Relaxed structures from a DFT study of the aqueous equilibrium [MoO2Cl2(OH)(H2O)]⁻ ⇌ [MoO3Cl2(H2O)]²⁻ + H⁺

They can include metastable forms and fragments. Learned potentials proposed many of the starting structures.

A dissolved species (2 Cl, 1 Mo and 3 O atoms, charge -2, singlet), relaxed in B3LYP-D4 in a continuum of water:
6
pbc="F F F"
Mo -0.001 -0.002 0
Cl 1.02 2.029 -1.089
Cl -1.019 -2.029 1.092
O -1.277 0.995 0.659
O 1.473 -0.251 0.908
O -0.196 -0.744 -1.57

A dissolved species (2 Cl, 2 H, 1 Mo and 4 O atoms, charge -2, singlet), relaxed in B3LYP-D4 in a continuum of water:
9
pbc="F F F"
Mo -0.574 0.326 -0.675
Cl -0.655 -2.207 0.129
Cl -1.121 0.646 1.909
O -0.111 2.005 -0.642
O 0.28 -0.282 -2.066
O -2.248 0.325 -1.13
O 1.521 -0.049 0.495
H 1.334 0.255 1.402
H 1.575 -1.019 0.578

A dissolved species (2 Cl, 2 H, 1 Mo and 4 O atoms, charge -2, singlet), relaxed in B3LYP-D4 in a continuum of water:
9
pbc="F F F"
Mo 0.465 0.401 -0.026
Cl -1.323 -0.609 1.846
Cl -0.903 -1.321 -1.73
O 1.243 1.026 -1.418
O -1.134 1.487 -0.237
O 1.28 1.158 1.276
O 1.32 -1.326 0.228
H -1.826 1.186 0.378
H 0.879 -2.001 -0.318

A dissolved species with 12 outer waters (2 Cl, 26 H, 1 Mo and 16 O atoms, charge -2, singlet), relaxed in B3LYP-D4 in a continuum of water:
45
pbc="F F F"
Mo 0.184 -0.153 -0.018
Cl -1.67 -1.295 1.848
Cl -1.484 -1.409 -1.873
O 1.141 0.354 -1.335
O -1.243 1.145 -0.096
O 0.988 0.492 1.34
O 0.799 -1.993 0.102
H -2.132 0.994 -0.527
H 0.159 -2.746 0.089
O -3.656 0.754 -1.201
H -3.31 -0.027 -1.676
H -4.106 0.37 -0.409
O 4.236 0.862 -0.105
H 4.217 0.429 0.782
H 5.174 0.894 -0.339
O 4.105 -0.323 2.395
H 4.966 -0.658 2.685
H 3.522 -1.123 2.348
O -0.245 0.191 -4.335
H -0.628 -0.303 -3.577
H -0.92 0.134 -5.028
O -4.598 -0.361 1.125
H -3.716 -0.714 1.386
H -5.148 -1.147 0.983
O 2.417 -2.473 2.247
H 2.891 -3.287 2.023
H 1.824 -2.305 1.473
O 0.414 2.874 -3.773
H 0.16 1.937 -3.919
H 0.137 3.077 -2.852
O 2.86 -2.619 -1.638
H 2.117 -2.395 -1.032
H 2.933 -3.583 -1.584
O -0.338 3.523 -1.144
H -1.096 4.126 -1.143
H -0.679 2.689 -0.741
O -1.944 1.972 2.422
H -1.995 1.084 2.814
H -1.7 1.771 1.486
O -1.204 -3.905 0.149
H -1.574 -3.552 -0.682
H -1.594 -3.317 0.83
O 0.293 3.225 3.462
H -0.518 2.789 3.104
H -0.037 4.003 3.935

A dissolved species with 12 outer waters (2 Cl, 26 H, 1 Mo and 16 O atoms, charge -2, singlet), relaxed in B3LYP-D4 in a continuum of water:
45
pbc="F F F"
Mo 0.95 -0.097 -0.374
Cl -0.53 0.385 1.929
Cl -1.372 -1.776 -1.102
O 1.555 -0.535 -1.933
O -0.29 1.211 -0.961
O 2.207 0.893 0.26
O 1.284 -1.682 0.58
H -1.198 1.404 -0.583
H 0.628 -2.34 0.944
O -4.19 -1.264 -2.454
H -3.353 -1.459 -1.976
H -4.886 -1.391 -1.791
O 3.126 2.9 3.725
H 3.304 1.971 3.425
H 2.46 2.812 4.423
O 1.517 -1.088 3.848
H 0.84 -0.671 3.27
H 1.563 -2.006 3.54
O -0.512 -3.518 1.353
H -1.009 -3.267 0.547
H -1.046 -3.126 2.085
O -0.155 -1.336 -4.028
H -0.746 -1.653 -3.315
H 0.645 -1.1 -3.515
O 3.569 0.397 2.696
H 3.177 0.543 1.811
H 2.914 -0.185 3.147
O -1.953 -2.114 3.25
H -1.637 -1.273 2.851
H -2.902 -2.14 3.054
O -0.97 1.366 -3.641
H -0.648 1.372 -2.709
H -0.752 0.458 -3.943
O -3.631 1.442 -2.845
H -2.718 1.408 -3.222
H -3.9 0.498 -2.771
O 4.111 0.357 -2.644
H 4.232 0.113 -3.573
H 3.211 0.035 -2.424
O -2.77 1.867 -0.287
H -3.178 1.724 -1.182
H -3.162 1.192 0.288
O 1.928 3.569 1.259
H 2.318 3.414 2.148
H 1.969 2.689 0.838

A dissolved species with 12 outer waters (2 Cl, 26 H, 1 Mo and 16 O atoms, charge -2, singlet), relaxed in B3LYP-D4 in a continuum of water:
45
pbc="F F F"
Mo 0.728 0.227 -1.067
Cl 1.423 -2.031 0.219
Cl -0.208 0.771 1.421
O 0.48 1.916 -1.39
O 1.775 -0.305 -2.361
O -0.795 -0.513 -1.426
O 2.64 0.916 -0.027
H 2.573 1.599 0.687
H 3.32 0.258 0.249
O -4.321 0.928 -0.737
H -3.986 0.001 -0.678
H -3.959 1.362 0.071
O 4.545 -0.638 -2.368
H 4.688 -0.822 -1.421
H 3.577 -0.482 -2.421
O 2.692 3.232 -2.468
H 3.429 2.685 -2.159
H 1.9 2.794 -2.083
O 2.176 2.803 1.868
H 1.317 2.37 2.046
H 2.678 2.709 2.693
O 4.397 -1.13 0.47
H 3.616 -1.715 0.569
H 4.895 -1.203 1.299
O -3.216 2.042 1.558
H -3.567 1.424 2.242
H -2.28 1.778 1.458
O -0.518 -3.57 2.257
H 0.121 -3.11 1.67
H -0.06 -3.645 3.108
O -2.322 -1.504 2.103
H -1.656 -0.81 1.909
H -1.774 -2.308 2.274
O 1.503 -2.665 -3.759
H 1.593 -1.829 -3.246
H 2.415 -2.972 -3.873
O -4.163 0.105 3.333
H -3.934 0.264 4.26
H -3.525 -0.581 3.024
O -2.863 1.998 -2.812
H -3.408 1.626 -2.074
H -3.483 2.536 -3.325
O -3.163 -1.593 -0.556
H -2.318 -1.268 -0.941
H -2.959 -1.65 0.405

A dissolved species with 12 outer waters (2 Cl, 26 H, 1 Mo and 16 O atoms, charge -2, singlet), relaxed in B3LYP-D4 in a continuum of water:
45
pbc="F F F"
Mo -0.068 -0.194 -1.415
Cl 0.328 -2.711 -1.185
Cl -0.522 -0.575 1.41
O 0.104 1.495 -0.957
O 0.436 -0.212 -3.067
O -1.792 -0.434 -1.495
O 2.042 -0.329 -0.664
H 2.341 0.501 -0.206
H 2.395 -1.1 -0.145
O -0.605 2.196 2.86
H -0.672 1.302 2.447
H -1.195 2.166 3.63
O 2.502 2.106 0.39
H 2.4 2.077 1.373
H 1.597 2.23 0.042
O 3.087 0.366 -3.773
H 2.154 0.17 -3.539
H 3.546 0.352 -2.92
O -2.231 -3.92 -2.791
H -2.822 -4.093 -2.024
H -1.441 -3.514 -2.385
O -3.45 1.746 -0.656
H -2.906 0.989 -0.954
H -2.801 2.355 -0.241
O 2.182 1.916 3.125
H 1.215 2.09 3.16
H 2.247 0.94 3.205
O -1.371 3.355 0.401
H -1.202 3.09 1.33
H -0.787 2.749 -0.11
O 3.049 -2.332 0.839
H 2.798 -1.945 1.71
H 2.397 -3.034 0.682
O -3.328 -1.754 0.371
H -2.64 -1.65 1.055
H -2.906 -1.302 -0.396
O -3.788 -4.299 -0.49
H -4.74 -4.359 -0.66
H -3.65 -3.387 -0.124
O 1.044 3.314 -2.822
H 0.716 2.655 -2.169
H 1.019 4.155 -2.342
O 2.119 -0.92 3.03
H 1.967 -1.38 3.871
H 1.232 -0.87 2.599
